Relaxed structures: CaO2

In CaO2, every Ca atom was replaced by Mg, Sr or Ba. Each began in the structure of CaO2, and the atoms and the lattice relaxed within its symmetry.

CaO2 (Cmcm), relaxed in LDA (VASP):
{"group": "Cmcm", "cell": {"a": 4.337, "b": 8.124, "c": 4.49}, "sites": [["Ca", "4c", 0, 0.1468, 0.75], ["O", "8g", 0.171, 0.1279, 0.25]]}

CaO2 (Cmcm), relaxed in r2SCAN (our DFT code):
{"group": "Cmcm", "cell": {"a": 4.479, "b": 8.214, "c": 4.558}, "sites": [["Ca", "4c", 0, 0.1473, 0.75], ["O", "8g", 0.1674, 0.1285, 0.25]]}

CaO2 (Cmcm), relaxed in OFR2 (VASP):
{"group": "Cmcm", "cell": {"a": 4.375, "b": 8.273, "c": 4.536}, "sites": [["Ca", "4c", 0, 0.1454, 0.75], ["O", "8g", 0.1741, 0.1273, 0.25]]}

CaO2 (Cmcm), relaxed in r2SCAN0 (our DFT code):
{"group": "Cmcm", "cell": {"a": 4.518, "b": 8.119, "c": 4.545}, "sites": [["Ca", "4c", 0, 0.1488, 0.75], ["O", "8g", 0.1628, 0.1294, 0.25]]}

CaO2 (Cmcm), relaxed in HSE06 (our DFT code):
{"group": "Cmcm", "cell": {"a": 4.615, "b": 8.096, "c": 4.572}, "sites": [["Ca", "4c", 0, 0.1502, 0.25], ["O", "8g", 0.1597, 0.13, 0.75]]}

CaO2 (Cmcm), relaxed in PBEsol+D3 (SIESTA):
{"group": "Cmcm", "cell": {"a": 4.314, "b": 8.298, "c": 4.534}, "sites": [["Ca", "4c", 0, 0.1444, 0.75], ["O", "8g", 0.1746, 0.1271, 0.25]]}

MgO2 (Cmcm), unstable to distortion according to a learned potential, relaxed in LDA (VASP):
{"group": "Cmcm", "cell": {"a": 3.943, "b": 7.277, "c": 4.078}, "sites": [["Mg", "4c", 0, 0.1445, 0.75], ["O", "8g", 0.191, 0.1263, 0.25]]}

MgO2 (Cmcm), unstable to distortion according to a learned potential, relaxed in r2SCAN (our DFT code):
{"group": "Cmcm", "cell": {"a": 4.038, "b": 7.332, "c": 4.125}, "sites": [["Mg", "4c", 0, 0.1449, 0.75], ["O", "8g", 0.1877, 0.1267, 0.25]]}

MgO2 (Cmcm), unstable to distortion according to a learned potential, relaxed in OFR2 (VASP):
{"group": "Cmcm", "cell": {"a": 4.003, "b": 7.349, "c": 4.097}, "sites": [["Mg", "4c", 0, 0.1438, 0.75], ["O", "8g", 0.1924, 0.1261, 0.25]]}

MgO2 (Cmcm), unstable to distortion according to a learned potential, relaxed in r2SCAN0 (our DFT code):
{"group": "Cmcm", "cell": {"a": 4.027, "b": 7.239, "c": 4.111}, "sites": [["Mg", "4c", 0, 0.146, 0.75], ["O", "8g", 0.184, 0.1273, 0.25]]}

MgO2 (Cmcm), unstable to distortion according to a learned potential, relaxed in PBEsol+D3 (SIESTA):
{"group": "Cmcm", "cell": {"a": 3.974, "b": 7.476, "c": 4.124}, "sites": [["Mg", "4c", 0, 0.1437, 0.75], ["O", "8g", 0.1922, 0.1258, 0.25]]}

SrO2 (Cmcm), relaxed in LDA (VASP):
{"group": "Cmcm", "cell": {"a": 5.212, "b": 7.901, "c": 4.817}, "sites": [["O", "8g", 0.1416, 0.1346, 0.25], ["Sr", "4c", 0, 0.1676, 0.75]]}

SrO2 (Cmcm), relaxed in OFR2 (VASP):
{"group": "Cmcm", "cell": {"a": 5.011, "b": 8.391, "c": 4.871}, "sites": [["O", "8g", 0.1516, 0.1314, 0.25], ["Sr", "4c", 0, 0.1567, 0.75]]}

SrO2 (Cmcm), relaxed in r2SCAN0 (our DFT code):
{"group": "Cmcm", "cell": {"a": 5.155, "b": 8.195, "c": 4.87}, "sites": [["O", "8g", 0.1423, 0.134, 0.25], ["Sr", "4c", 0, 0.1611, 0.75]]}

SrO2 (Cmcm), relaxed in PBEsol+D3 (SIESTA) (doubtful: it relaxed to a cell whose proportions differ from the given one's by over 8%):
{"group": "Cmcm", "cell": {"a": 4.66, "b": 8.714, "c": 4.863}, "sites": [["O", "8g", 0.1618, 0.1292, 0.25], ["Sr", "4c", 0, 0.148, 0.75]]}

BaO2 (Cmcm), relaxed in r2SCAN (our DFT code):
{"group": "Cmcm", "cell": {"a": 6.078, "b": 7.796, "c": 5.216}, "sites": [["Ba", "4c", 0, 0.1893, 0.75], ["O", "8g", 0.1222, 0.1421, 0.25]]}

BaO2 (Cmcm), relaxed in r2SCAN0 (our DFT code):
{"group": "Cmcm", "cell": {"a": 6.052, "b": 7.757, "c": 5.193}, "sites": [["Ba", "4c", 0, 0.1889, 0.75], ["O", "8g", 0.1205, 0.1429, 0.25]]}

BaO2 (Cmcm), relaxed in HSE06 (our DFT code) (doubtful: it relaxed to a cell whose proportions differ from the given one's by over 8%):
{"group": "Cmcm", "cell": {"a": 5.817, "b": 8.225, "c": 5.225}, "sites": [["Ba", "4c", 0, 0.1755, 0.75], ["O", "8g", 0.1259, 0.1384, 0.25]]}

SrO2 (Cmcm), held on the lattice of CaO2, relaxed in LDA (VASP):
{"group": "Cmcm", "cell": {"a": 4.342, "b": 8.121, "c": 4.49}, "sites": [["O", "8g", 0.1693, 0.1209, 0.25], ["Sr", "4c", 0, 0.1558, 0.75]]}

SrO2 (Cmcm), held on the lattice of CaO2, relaxed in r2SCAN (our DFT code):
{"group": "Cmcm", "cell": {"a": 4.478, "b": 8.215, "c": 4.558}, "sites": [["O", "8g", 0.1657, 0.1228, 0.25], ["Sr", "4c", 0, 0.1555, 0.75]]}

SrO2 (Cmcm), held on the lattice of CaO2, relaxed in OFR2 (VASP):
{"group": "Cmcm", "cell": {"a": 4.377, "b": 8.271, "c": 4.536}, "sites": [["O", "8g", 0.1725, 0.1217, 0.25], ["Sr", "4c", 0, 0.1529, 0.75]]}

SrO2 (Cmcm), held on the lattice of CaO2, relaxed in r2SCAN0 (our DFT code):
{"group": "Cmcm", "cell": {"a": 4.519, "b": 8.118, "c": 4.545}, "sites": [["O", "8g", 0.161, 0.1236, 0.25], ["Sr", "4c", 0, 0.1573, 0.75]]}

SrO2 (Cmcm), held on the lattice of CaO2, relaxed in PBEsol+D3 (SIESTA):
{"group": "Cmcm", "cell": {"a": 4.314, "b": 8.298, "c": 4.534}, "sites": [["O", "8g", 0.1732, 0.121, 0.25], ["Sr", "4c", 0, 0.1522, 0.75]]}
